Relaxed structures from a DFT study of interstitial H at the intrinsic stacking fault on (111) in Ge (Fd-3m)

They can include metastable forms, forms that only their symmetry keeps from distorting, and reference structures, such as a clean host or a free molecule. Many lattices were held, and may come from another functional. Learned potentials proposed many of the starting structures, and made any amorphous part.

A periodic cell with the fault and a point defect at one site (192 Ge and 1 H atoms, charge +1), relaxed in r2SCAN:
193
Lattice="12.0491 -6.9566 0 0 13.9131 0 0 0 26.2725" pbc="T T T"
Ge 9.972 3.409 -0.001
Ge 2.074 10.372 0.001
Ge 12.047 -6.551 0.127
Ge 6.022 -3.47 2.445
Ge 8.03 0.008 2.448
Ge 12.047 -0.002 2.446
Ge 6.024 3.487 2.445
Ge 4.016 6.965 2.448
Ge 12.047 -6.922 2.54
Ge 10.031 -3.463 2.453
Ge 4.023 0.011 2.452
Ge 2.015 3.493 2.452
Ge 10.046 3.477 2.457
Ge 8.022 6.968 2.451
Ge 2 10.434 2.459
Ge 8.028 -4.628 3.27
Ge 2.024 -1.155 3.269
Ge 6.027 -1.154 3.271
Ge 10.037 -1.148 3.273
Ge 4.019 2.328 3.271
Ge 8.028 2.326 3.27
Ge -0.001 2.369 3.303
Ge 2.01 5.809 3.272
Ge 6.02 5.802 3.271
Ge 10.023 5.801 3.268
Ge -0.001 9.269 3.273
Ge 4.019 9.283 3.27
Ge 8.03 -4.633 5.729
Ge 2.007 -1.158 5.731
Ge 6.024 -1.156 5.729
Ge 10.038 -1.153 5.731
Ge 4.017 2.324 5.729
Ge 8.032 2.323 5.729
Ge 2.009 5.803 5.731
Ge 6.023 5.801 5.729
Ge 10.04 5.798 5.73
Ge -0.001 9.277 5.732
Ge 4.015 9.28 5.729
Ge -0.001 2.337 5.755
Ge 10.038 -5.793 6.545
Ge 4.018 -2.315 6.546
Ge 8.032 -2.315 6.546
Ge 2.01 1.164 6.545
Ge 6.025 1.163 6.545
Ge 10.039 1.164 6.548
Ge 4.016 4.642 6.546
Ge 8.03 4.641 6.546
Ge 2.009 8.12 6.547
Ge 6.024 8.119 6.545
Ge -0.001 11.596 6.545
Ge -0.001 4.655 6.558
Ge 4.015 -2.318 9.002
Ge 8.031 -2.319 9.002
Ge 2.008 1.159 9.002
Ge 6.024 1.16 9.001
Ge 10.039 1.161 9.004
Ge -0.001 4.643 9.011
Ge 4.016 4.638 9.002
Ge 8.032 4.638 9.002
Ge 2.007 8.117 9.003
Ge 6.023 8.116 9.001
Ge 10.039 8.115 9.001
Ge -0.001 11.595 9.002
Ge 6.024 -3.478 9.821
Ge 10.04 -3.479 9.82
Ge 0 0 9.82
Ge 4.017 0 9.821
Ge 8.032 0 9.821
Ge 2.009 3.478 9.82
Ge 6.024 3.478 9.821
Ge 10.04 3.48 9.821
Ge 0 6.961 9.826
Ge 4.016 6.957 9.821
Ge 8.031 6.957 9.821
Ge 2.008 10.436 9.821
Ge 10.041 -3.482 12.295
Ge 4.018 -0.002 12.296
Ge 8.034 -0.002 12.296
Ge 2.01 3.475 12.295
Ge 6.026 3.476 12.296
Ge 10.042 3.477 12.296
Ge 0.001 6.956 12.3
Ge 4.017 6.955 12.296
Ge 8.033 6.955 12.296
Ge 2.009 10.433 12.296
Ge 6.026 10.433 12.296
Ge 0.001 13.911 12.295
Ge 8.033 -2.322 13.118
Ge 2.008 1.156 13.118
Ge 6.025 1.157 13.119
Ge 10.04 1.158 13.12
Ge 0 4.633 13.115
Ge 4.016 4.635 13.119
Ge 8.032 4.635 13.119
Ge 2.009 8.114 13.12
Ge 6.024 8.113 13.119
Ge 10.041 8.112 13.118
Ge 0 11.592 13.119
Ge 4.017 11.591 13.118
Ge 8.034 -2.323 15.593
Ge 2.01 1.154 15.593
Ge 6.026 1.155 15.594
Ge 10.041 1.156 15.594
Ge 0.001 4.629 15.588
Ge 4.017 4.633 15.593
Ge 8.033 4.633 15.593
Ge 2.01 8.112 15.594
Ge 6.026 8.112 15.594
Ge 10.042 8.111 15.593
Ge 0.001 11.59 15.594
Ge 4.018 11.59 15.593
Ge 10.042 -3.483 16.411
Ge 4.018 -0.004 16.412
Ge 8.034 -0.004 16.413
Ge 2.01 3.473 16.411
Ge 6.026 3.474 16.413
Ge 10.042 3.476 16.413
Ge 0.002 6.947 16.403
Ge 4.019 6.952 16.413
Ge 8.034 6.952 16.413
Ge 2.011 10.432 16.413
Ge 6.027 10.431 16.413
Ge 0.002 13.909 16.413
Ge 10.039 -3.485 18.867
Ge 4.018 -0.005 18.868
Ge 8.032 -0.006 18.868
Ge 2.01 3.472 18.867
Ge 6.024 3.473 18.87
Ge 10.039 3.473 18.87
Ge 0 6.937 18.856
Ge 4.017 6.951 18.869
Ge 8.031 6.951 18.869
Ge 2.01 10.429 18.869
Ge 6.025 10.43 18.869
Ge 0 13.91 18.87
Ge 6.025 -1.164 19.685
Ge 10.04 -1.167 19.683
Ge 0 2.316 19.682
Ge 4.017 2.313 19.685
Ge 8.032 2.313 19.686
Ge 2.01 5.79 19.683
Ge 6.024 5.792 19.686
Ge 10.041 5.795 19.685
Ge 0 9.255 19.658
Ge 4.019 9.27 19.685
Ge 8.033 9.27 19.685
Ge 2.009 12.751 19.684
Ge 2.024 -1.163 22.146
Ge 6.027 -1.164 22.143
Ge 10.037 -1.171 22.142
Ge -0.001 2.326 22.141
Ge 4.019 2.312 22.144
Ge 8.028 2.31 22.144
Ge 2.01 5.786 22.142
Ge 6.02 5.792 22.144
Ge 10.023 5.794 22.147
Ge -0.001 9.226 22.11
Ge 4.019 9.266 22.144
Ge 8.028 9.268 22.144
Ge -0.001 11.56 22.874
Ge 10.047 -5.795 22.958
Ge 8.031 -2.326 22.967
Ge 10.032 1.145 22.962
Ge 2.001 1.161 22.956
Ge 6.023 1.152 22.969
Ge 0 4.64 22.968
Ge 4.017 4.631 22.967
Ge 8.024 4.627 22.963
Ge 2.016 8.102 22.962
Ge 6.025 8.108 22.969
Ge 4.025 11.584 22.963
Ge 12.047 4.233 25.286
Ge 9.972 -5.726 25.416
Ge 4.024 -2.314 25.418
Ge 8.008 -2.308 25.425
Ge 10.02 1.108 25.421
Ge 2.073 1.223 25.414
Ge 6.02 1.164 25.427
Ge -0.001 4.643 25.426
Ge 4.036 4.648 25.425
Ge 8.023 4.642 25.418
Ge 2.024 8.07 25.422
Ge 6.025 8.118 25.427
H 12.004 5.8 25.839
Ge 10.021 -3.425 26.266
Ge 4.025 -0.003 26.269
Ge 8.007 -0.009 26.262
Ge 2.024 3.526 26.265
Ge 6.025 3.478 26.26
Ge 4.036 6.948 26.262
Ge -0.001 6.952 26.26
Ge 8.024 6.954 26.269
Ge 6.021 10.432 26.26

A periodic cell with the fault and a point defect at one site (192 Ge and 1 H atoms, charge +1), relaxed in r2SCAN:
193
Lattice="12.0491 -6.9566 0 0 13.9131 0 0 0 26.2725" pbc="T T T"
H 1.796 1.034 1.721
Ge 0.448 0.258 2.252
Ge 6.03 -3.463 2.44
Ge 10.006 -3.464 2.445
Ge 8.065 0.022 2.44
Ge 6.02 3.475 2.436
Ge 10.054 3.539 2.447
Ge 8.092 6.937 2.447
Ge 0.016 6.953 2.44
Ge 4.053 6.973 2.44
Ge 2.004 10.397 2.445
Ge 4.043 -0.027 2.454
Ge 1.999 3.515 2.454
Ge 10.191 5.883 3.203
Ge 12.015 -4.543 3.31
Ge 10.052 -1.151 3.26
Ge 6.064 -1.145 3.261
Ge 3.994 2.306 3.254
Ge 8.037 2.343 3.257
Ge 12.027 2.309 3.254
Ge 2.041 5.824 3.261
Ge 6.048 5.789 3.257
Ge 4.029 9.28 3.261
Ge 8.014 9.26 3.253
Ge 2.073 12.676 3.311
Ge 8.04 -4.637 5.714
Ge 6.04 -1.156 5.717
Ge 10.047 -1.155 5.719
Ge 4.024 2.323 5.711
Ge 8.041 2.328 5.713
Ge 2.019 5.809 5.717
Ge 6.037 5.799 5.713
Ge 10.056 5.806 5.668
Ge 0.005 9.281 5.714
Ge 4.024 9.278 5.719
Ge 12.038 -4.626 5.751
Ge 2.013 12.738 5.751
Ge 4.032 -2.32 6.548
Ge 8.04 -2.321 6.54
Ge 2.011 1.161 6.531
Ge 6.03 1.162 6.535
Ge 10.045 1.164 6.536
Ge 4.022 4.64 6.535
Ge 8.047 4.646 6.527
Ge 12.036 4.64 6.547
Ge 0.007 4.651 6.548
Ge 2.011 8.123 6.54
Ge 6.031 8.117 6.536
Ge 10.036 8.103 6.547
Ge 10.043 -5.795 8.998
Ge 4.031 -2.317 9
Ge 8.042 -2.318 8.994
Ge 2.013 1.162 8.987
Ge 6.032 1.164 8.99
Ge 10.045 1.164 8.991
Ge 0.009 4.649 9
Ge 4.024 4.642 8.99
Ge 8.044 4.644 8.986
Ge 2.014 8.123 8.994
Ge 6.031 8.117 8.991
Ge 0.003 11.595 8.998
Ge 6.033 -3.481 9.823
Ge 10.047 -3.477 9.82
Ge 0.002 0.001 9.819
Ge 4.019 0.003 9.817
Ge 8.035 0 9.818
Ge 2.013 3.479 9.817
Ge 6.03 3.481 9.815
Ge 10.041 3.479 9.823
Ge 0.002 6.965 9.823
Ge 4.018 6.959 9.818
Ge 8.034 6.956 9.823
Ge 2.013 10.439 9.82
Ge 10.041 -3.479 12.291
Ge 0 0 12.29
Ge 4.016 0.001 12.289
Ge 8.031 -0.001 12.289
Ge 12.048 0.002 12.293
Ge 2.008 3.477 12.289
Ge 6.025 3.478 12.288
Ge 10.039 3.477 12.292
Ge 4.015 6.956 12.289
Ge 8.031 6.956 12.292
Ge 2.008 10.435 12.29
Ge 6.025 10.433 12.293
Ge 10.046 -5.794 13.124
Ge 4.023 -2.315 13.122
Ge 8.039 -2.315 13.124
Ge 2.014 1.163 13.124
Ge 6.03 1.163 13.122
Ge 10.045 1.162 13.126
Ge 0.007 4.641 13.122
Ge 4.022 4.641 13.122
Ge 8.039 4.641 13.124
Ge 2.014 8.12 13.124
Ge 6.029 8.118 13.126
Ge 0.005 11.597 13.124
Ge 10.04 -5.797 15.595
Ge 4.015 -2.318 15.591
Ge 8.031 -2.319 15.594
Ge 2.007 1.159 15.595
Ge 6.024 1.159 15.593
Ge 10.039 1.158 15.595
Ge 0 4.636 15.591
Ge 4.016 4.637 15.593
Ge 8.034 4.638 15.592
Ge 2.007 8.115 15.594
Ge 6.023 8.115 15.595
Ge -0.001 11.593 15.594
Ge 10.035 -3.48 16.421
Ge 4.012 -0.003 16.421
Ge 8.027 -0.003 16.423
Ge 12.044 -0.005 16.42
Ge 2.003 3.476 16.422
Ge 6.022 3.477 16.418
Ge 10.035 3.475 16.423
Ge 4.011 6.953 16.423
Ge 8.027 6.954 16.423
Ge 12.043 6.953 16.423
Ge 2.004 10.431 16.421
Ge 6.017 10.433 16.42
Ge 10.037 -3.479 18.873
Ge 4.014 -0.002 18.875
Ge 8.029 -0.002 18.877
Ge 12.046 -0.006 18.873
Ge 2.006 3.477 18.875
Ge 6.027 3.48 18.869
Ge 10.038 3.476 18.876
Ge 4.013 6.954 18.877
Ge 8.029 6.955 18.876
Ge 12.046 6.955 18.876
Ge 2.005 10.431 18.873
Ge 6.018 10.435 18.873
Ge 12.042 -4.639 19.695
Ge 6.019 -1.162 19.699
Ge 10.034 -1.163 19.698
Ge 4.018 2.32 19.684
Ge 8.027 2.315 19.7
Ge 12.044 2.311 19.69
Ge 2.003 5.793 19.699
Ge 6.019 5.794 19.7
Ge 10.035 5.793 19.696
Ge 4.01 9.271 19.698
Ge 8.023 9.275 19.69
Ge 2.003 12.748 19.694
Ge 2.004 -1.159 22.149
Ge -0.001 2.315 22.149
Ge 4.023 2.323 22.135
Ge 12.046 2.31 22.145
Ge 8.024 9.277 22.144
Ge 6.018 -1.163 22.157
Ge 10.035 -1.163 22.155
Ge 8.029 2.314 22.158
Ge 2.002 5.792 22.157
Ge 6.019 5.796 22.158
Ge 10.034 5.793 22.153
Ge 4.01 9.272 22.155
Ge 8.025 -2.321 22.977
Ge 12.04 -2.325 22.974
Ge 2.02 1.166 22.951
Ge 6.016 1.155 22.978
Ge 10.038 1.155 22.976
Ge 4.009 4.633 22.978
Ge 8.024 4.633 22.977
Ge 12.043 4.625 22.959
Ge 2.002 8.111 22.977
Ge 6.019 8.115 22.976
Ge 10.028 8.117 22.959
Ge 4.007 11.59 22.974
Ge 8.028 -2.329 25.436
Ge 12.047 -2.323 25.432
Ge 10.029 1.15 25.435
Ge 1.993 1.15 25.398
Ge 6.009 1.151 25.438
Ge 4.002 4.628 25.438
Ge 8.028 4.634 25.435
Ge 12.028 4.605 25.411
Ge 1.998 8.116 25.437
Ge 6.011 8.11 25.435
Ge 10.003 8.114 25.411
Ge 4.012 11.594 25.432
Ge 12.011 6.934 26.146
Ge 10.037 -3.485 26.255
Ge 3.992 -0.008 26.263
Ge 8.021 -0.008 26.254
Ge 12.04 -0.005 26.254
Ge 1.99 3.461 26.263
Ge 6.014 3.472 26.251
Ge 10.026 3.462 26.262
Ge 4.004 6.95 26.254
Ge 8.012 6.951 26.262
Ge 2.001 10.435 26.255
Ge 6.015 10.429 26.254

A periodic cell with the fault and a point defect at one site (192 Ge and 1 H atoms, charge +1), relaxed in r2SCAN:
193
Lattice="12.0491 -6.9566 0 0 13.9131 0 0 0 26.2725" pbc="T T T"
Ge 6.019 -3.474 2.429
Ge 10.039 -3.475 2.431
Ge 0 0.001 2.433
Ge 4.019 0.001 2.431
Ge 8.033 0.001 2.435
Ge 2.01 3.481 2.431
Ge 6.031 3.483 2.428
Ge 10.04 3.477 2.431
Ge 0 6.95 2.428
Ge 4.016 6.957 2.435
Ge 8.03 6.958 2.431
Ge 2.009 10.433 2.431
Ge 8.027 -4.633 3.236
Ge 2.01 -1.159 3.242
Ge 0 2.322 3.243
Ge 4.024 2.324 3.235
Ge 10.04 5.797 3.242
Ge 0 9.269 3.235
Ge 6.025 -1.158 3.252
Ge 10.041 -1.158 3.252
Ge 8.034 2.319 3.252
Ge 2.01 5.798 3.252
Ge 6.025 5.799 3.252
Ge 4.016 9.276 3.252
Ge 8.014 -4.625 5.69
Ge 2.016 -1.162 5.699
Ge 6.026 -1.157 5.711
Ge 10.039 -1.157 5.711
Ge 0 2.329 5.7
Ge 4.037 2.332 5.688
Ge 8.033 2.318 5.711
Ge 2.01 5.799 5.711
Ge 6.023 5.8 5.711
Ge 10.033 5.794 5.7
Ge 0 9.254 5.689
Ge 4.016 9.275 5.711
Ge 10.025 -5.786 6.482
Ge 4.021 -2.319 6.526
Ge 8.033 -2.316 6.531
Ge 2.027 1.172 6.477
Ge 6.027 1.16 6.531
Ge 10.04 1.16 6.531
Ge 0.001 4.644 6.526
Ge 4.017 4.641 6.531
Ge 8.029 4.637 6.526
Ge 2.01 8.117 6.531
Ge 6.024 8.117 6.531
Ge 0.001 11.575 6.478
Ge 9.97 -5.756 8.938
Ge 2.077 1.201 8.932
Ge -0.001 11.514 8.934
Ge 4.023 -2.322 8.983
Ge 8.028 -2.316 8.99
Ge 6.027 1.163 8.99
Ge 10.04 1.156 8.99
Ge -0.001 4.647 8.982
Ge 4.019 4.64 8.99
Ge 8.025 4.634 8.982
Ge 2.007 8.113 8.99
Ge 6.019 8.119 8.99
Ge 0 0.001 9.387
Ge 6.027 -3.478 9.821
Ge 10.045 -3.459 9.818
Ge 4.027 -0.01 9.818
Ge 8.032 0.001 9.818
Ge 2.004 3.495 9.818
Ge 6.022 3.479 9.821
Ge 10.025 3.475 9.818
Ge 8.019 6.946 9.818
Ge 0 6.961 9.821
Ge 4.016 6.958 9.818
Ge 2.024 10.432 9.818
H 0.041 -0.014 11.056
Ge 6.028 -3.478 12.296
Ge 10.045 -3.458 12.295
Ge 4.028 -0.009 12.296
Ge 8.033 0.003 12.293
Ge 2.004 3.496 12.295
Ge 6.022 3.479 12.296
Ge 10.025 3.476 12.295
Ge 8.02 6.946 12.295
Ge 0 6.962 12.296
Ge 4.016 6.959 12.293
Ge 2.025 10.433 12.295
Ge 0.001 0.002 12.718
Ge 4.022 -2.321 13.136
Ge 8.029 -2.314 13.127
Ge 6.028 1.162 13.127
Ge 10.038 1.157 13.127
Ge 0 4.647 13.136
Ge 4.018 4.643 13.127
Ge 8.025 4.635 13.136
Ge 2.009 8.114 13.127
Ge 6.019 8.118 13.127
Ge 9.97 -5.755 13.176
Ge 2.077 1.201 13.182
Ge -0.001 11.515 13.181
Ge 4.017 -2.317 15.612
Ge 8.032 -2.315 15.604
Ge 6.028 1.162 15.605
Ge 10.041 1.159 15.605
Ge 0.001 4.64 15.612
Ge 4.019 4.642 15.604
Ge 8.033 4.639 15.612
Ge 2.01 8.115 15.605
Ge 6.023 8.119 15.605
Ge 10.025 -5.786 15.652
Ge 2.027 1.172 15.656
Ge 0.001 11.576 15.655
Ge 6.028 -3.476 16.429
Ge 10.039 -3.462 16.443
Ge 0.002 0.002 16.439
Ge 4.033 -0.002 16.445
Ge 8.034 0.003 16.427
Ge 2.013 3.496 16.445
Ge 6.024 3.48 16.429
Ge 10.031 3.47 16.445
Ge 0.002 6.961 16.429
Ge 4.018 6.959 16.427
Ge 8.02 6.954 16.443
Ge 2.021 10.427 16.445
Ge 6.025 -3.477 18.886
Ge 10.039 -3.472 18.896
Ge 0 0.002 18.896
Ge 4.022 0 18.898
Ge 8.033 0.001 18.884
Ge 2.01 3.485 18.898
Ge 6.024 3.479 18.886
Ge 10.037 3.476 18.897
Ge 0 6.959 18.886
Ge 4.016 6.958 18.884
Ge 8.028 6.957 18.896
Ge 2.012 10.432 18.897
Ge 8.032 -4.635 19.705
Ge 2.011 -1.159 19.705
Ge 6.03 -1.16 19.706
Ge 10.041 -1.153 19.705
Ge 0 2.324 19.704
Ge 4.018 2.322 19.706
Ge 8.029 2.318 19.706
Ge 2.009 5.804 19.706
Ge 6.021 5.797 19.705
Ge 10.039 5.798 19.705
Ge 0 9.276 19.706
Ge 4.021 9.274 19.706
Ge 8.032 -4.636 22.163
Ge 2.008 -1.158 22.162
Ge 6.027 -1.159 22.163
Ge 10.041 -1.157 22.162
Ge 0 2.32 22.162
Ge 4.017 2.32 22.163
Ge 8.031 2.319 22.163
Ge 2.009 5.8 22.163
Ge 6.023 5.798 22.162
Ge 10.041 5.798 22.162
Ge 0 9.276 22.163
Ge 4.018 9.275 22.163
Ge 10.041 -5.795 22.976
Ge 4.017 -2.318 22.974
Ge 8.034 -2.317 22.978
Ge 2.009 1.161 22.976
Ge 6.025 1.16 22.978
Ge 10.041 1.161 22.978
Ge 0.001 4.64 22.974
Ge 4.016 4.64 22.978
Ge 8.033 4.639 22.974
Ge 2.009 8.118 22.978
Ge 6.025 8.116 22.978
Ge 0.001 11.595 22.977
Ge 10.04 -5.796 25.434
Ge 4.015 -2.317 25.43
Ge 8.032 -2.317 25.434
Ge 2.008 1.161 25.434
Ge 6.025 1.16 25.434
Ge 10.04 1.159 25.434
Ge 0 4.637 25.43
Ge 4.017 4.639 25.434
Ge 8.034 4.639 25.43
Ge 2.008 8.116 25.434
Ge 6.024 8.117 25.434
Ge 0 11.595 25.434
Ge 6.022 -3.475 26.245
Ge 10.041 -3.476 26.247
Ge 0 0.001 26.248
Ge 4.017 0.001 26.247
Ge 2.009 3.48 26.247
Ge 6.028 3.481 26.245
Ge 10.041 3.479 26.247
Ge 0 6.955 26.245
Ge 8.032 6.957 26.247
Ge 2.009 10.435 26.247
Ge 8.033 0.001 26.25
Ge 4.017 6.958 26.25

A periodic cell with the fault and a point defect at one site (192 Ge and 1 H atoms, charge +1), relaxed in r2SCAN:
193
Lattice="12.0491 -6.9566 0 0 13.9131 0 0 0 26.2725" pbc="T T T"
Ge 10.038 -3.483 2.439
Ge 4.011 -0.005 2.439
Ge 8.024 -0.003 2.434
Ge 12.044 -0.004 2.435
Ge 2.003 3.473 2.438
Ge 6.018 3.473 2.439
Ge 10.035 3.473 2.438
Ge 4.012 6.953 2.435
Ge 8.031 6.953 2.434
Ge 12.044 6.952 2.438
Ge 2.003 10.431 2.441
Ge 6.02 10.429 2.438
Ge 10.033 -1.161 3.246
Ge 2.004 5.794 3.249
Ge 6.023 5.796 3.246
Ge 12.046 -4.643 3.256
Ge 6.019 -1.164 3.253
Ge 4.01 2.313 3.256
Ge 8.027 2.315 3.254
Ge 12.044 2.315 3.254
Ge 10.037 5.792 3.253
Ge 4.012 9.271 3.254
Ge 8.03 9.271 3.253
Ge 2.003 12.752 3.259
Ge 12.042 -4.639 5.716
Ge 6.019 -1.163 5.712
Ge 10.027 -1.155 5.702
Ge 4.013 2.317 5.716
Ge 8.026 2.317 5.712
Ge 12.043 2.316 5.712
Ge 2.003 5.799 5.707
Ge 6.028 5.802 5.702
Ge 10.036 5.793 5.712
Ge 4.012 9.272 5.712
Ge 8.029 9.274 5.712
Ge 2.003 12.755 5.722
Ge 8.028 -2.32 6.528
Ge 12.036 -2.313 6.509
Ge 2.004 1.165 6.543
Ge 6.02 1.155 6.529
Ge 10.034 1.16 6.527
Ge 4.02 4.644 6.508
Ge 8.028 4.636 6.528
Ge 12.044 4.634 6.529
Ge 2.004 8.115 6.528
Ge 6.022 8.117 6.527
Ge 10.036 8.112 6.529
Ge 4.012 11.591 6.529
Ge 8.026 -2.318 8.985
Ge 12.018 -2.298 8.96
Ge 2.002 1.155 9.012
Ge 6.023 1.155 8.986
Ge 10.029 1.164 8.983
Ge 8.028 4.639 8.985
Ge 12.045 4.627 8.985
Ge 4.035 4.658 8.96
Ge 2.002 8.115 8.985
Ge 6.025 8.12 8.983
Ge 10.03 8.112 8.986
Ge 4.009 11.584 8.985
Ge 2.003 3.517 9.726
Ge 6.023 -3.478 9.811
Ge 10.034 -3.482 9.801
Ge 4.017 -0.01 9.804
Ge 8.03 -0.002 9.814
Ge 12.037 0.011 9.806
Ge 6.021 3.474 9.802
Ge 10.032 3.479 9.811
Ge 12.038 6.947 9.804
Ge 4.018 6.967 9.806
Ge 8.026 6.955 9.814
Ge 2.003 10.43 9.813
Ge 2.003 3.884 12.16
Ge 10.027 -3.49 12.275
Ge 4.085 -0.076 12.275
Ge 8.026 -0.01 12.289
Ge 12.025 0.044 12.282
Ge 6.029 3.465 12.275
Ge 10.012 3.461 12.285
Ge 8.031 6.947 12.289
Ge 11.972 6.881 12.276
Ge 4.032 7 12.282
Ge 2.004 10.423 12.289
Ge 6.044 10.417 12.285
H 2.004 2.312 12.708
Ge 8.03 -2.324 13.127
Ge 11.97 -2.257 13.141
Ge 6.028 1.157 13.141
Ge 10.012 1.162 13.131
Ge 8.024 4.632 13.127
Ge 12.024 4.579 13.134
Ge 4.084 4.698 13.141
Ge 2.003 8.113 13.128
Ge 6.043 8.118 13.131
Ge 10.027 8.114 13.141
Ge 4.031 11.536 13.135
Ge 2.003 0.74 13.256
Ge 8.025 -2.332 15.602
Ge 12.038 -2.323 15.612
Ge 6.022 1.148 15.614
Ge 10.032 1.144 15.606
Ge 4.017 4.632 15.612
Ge 8.03 4.625 15.603
Ge 12.038 4.612 15.61
Ge 2.003 8.106 15.604
Ge 6.023 8.1 15.605
Ge 10.034 8.105 15.615
Ge 4.018 11.568 15.611
Ge 2.004 1.106 15.69
Ge 10.032 -3.489 16.43
Ge 8.029 -0.016 16.431
Ge 12.046 -0.005 16.432
Ge 2.004 3.468 16.404
Ge 6.025 3.467 16.43
Ge 10.031 3.459 16.433
Ge 8.028 6.941 16.432
Ge 4.011 6.951 16.432
Ge 2.004 10.421 16.432
Ge 6.026 10.415 16.433
Ge 4.037 -0.035 16.457
Ge 12.02 6.922 16.456
Ge 10.035 -3.489 18.887
Ge 4.02 -0.022 18.908
Ge 8.027 -0.015 18.888
Ge 12.043 -0.012 18.888
Ge 2.003 3.458 18.873
Ge 6.019 3.467 18.887
Ge 10.033 3.462 18.889
Ge 4.012 6.944 18.888
Ge 8.028 6.942 18.888
Ge 12.035 6.935 18.907
Ge 2.003 10.42 18.888
Ge 6.022 10.418 18.889
Ge 12.043 -4.652 19.7
Ge 6.028 -1.18 19.715
Ge 10.036 -1.171 19.704
Ge 4.013 2.305 19.7
Ge 8.026 2.304 19.704
Ge 12.044 2.307 19.705
Ge 2.003 5.781 19.694
Ge 6.02 5.785 19.704
Ge 10.028 5.777 19.714
Ge 4.012 9.263 19.704
Ge 8.03 9.261 19.704
Ge 2.004 12.737 19.709
Ge 12.046 -4.648 22.16
Ge 6.023 -1.174 22.17
Ge 10.036 -1.17 22.163
Ge 4.009 2.309 22.16
Ge 8.026 2.307 22.163
Ge 12.043 2.308 22.163
Ge 2.003 5.783 22.157
Ge 6.019 5.786 22.163
Ge 10.033 5.783 22.17
Ge 4.011 9.264 22.163
Ge 8.029 9.264 22.163
Ge 2.003 12.74 22.167
Ge 8.031 -2.331 22.982
Ge 12.045 -2.33 22.977
Ge 2.004 1.149 22.977
Ge 6.018 1.149 22.977
Ge 10.035 1.149 22.978
Ge 4.011 4.627 22.977
Ge 8.025 4.625 22.982
Ge 12.044 4.626 22.981
Ge 2.003 8.104 22.975
Ge 6.021 8.106 22.978
Ge 10.038 8.105 22.977
Ge 4.012 11.582 22.981
Ge 8.029 -2.328 25.44
Ge 12.045 -2.327 25.436
Ge 2.003 1.151 25.436
Ge 6.017 1.152 25.435
Ge 10.035 1.151 25.436
Ge 4.01 4.63 25.436
Ge 8.026 4.629 25.439
Ge 12.044 4.629 25.439
Ge 2.003 8.108 25.434
Ge 6.02 8.108 25.436
Ge 10.038 8.109 25.435
Ge 4.011 11.585 25.439
Ge 8.026 -0.007 26.249
Ge 12.044 -0.007 26.25
Ge 4.012 6.95 26.25
Ge 8.03 6.95 26.249
Ge 10.039 -3.486 26.253
Ge 4.011 -0.008 26.253
Ge 2.004 3.47 26.252
Ge 6.018 3.47 26.254
Ge 10.035 3.47 26.253
Ge 12.045 6.949 26.252
Ge 2.003 10.427 26.254
Ge 6.021 10.427 26.253
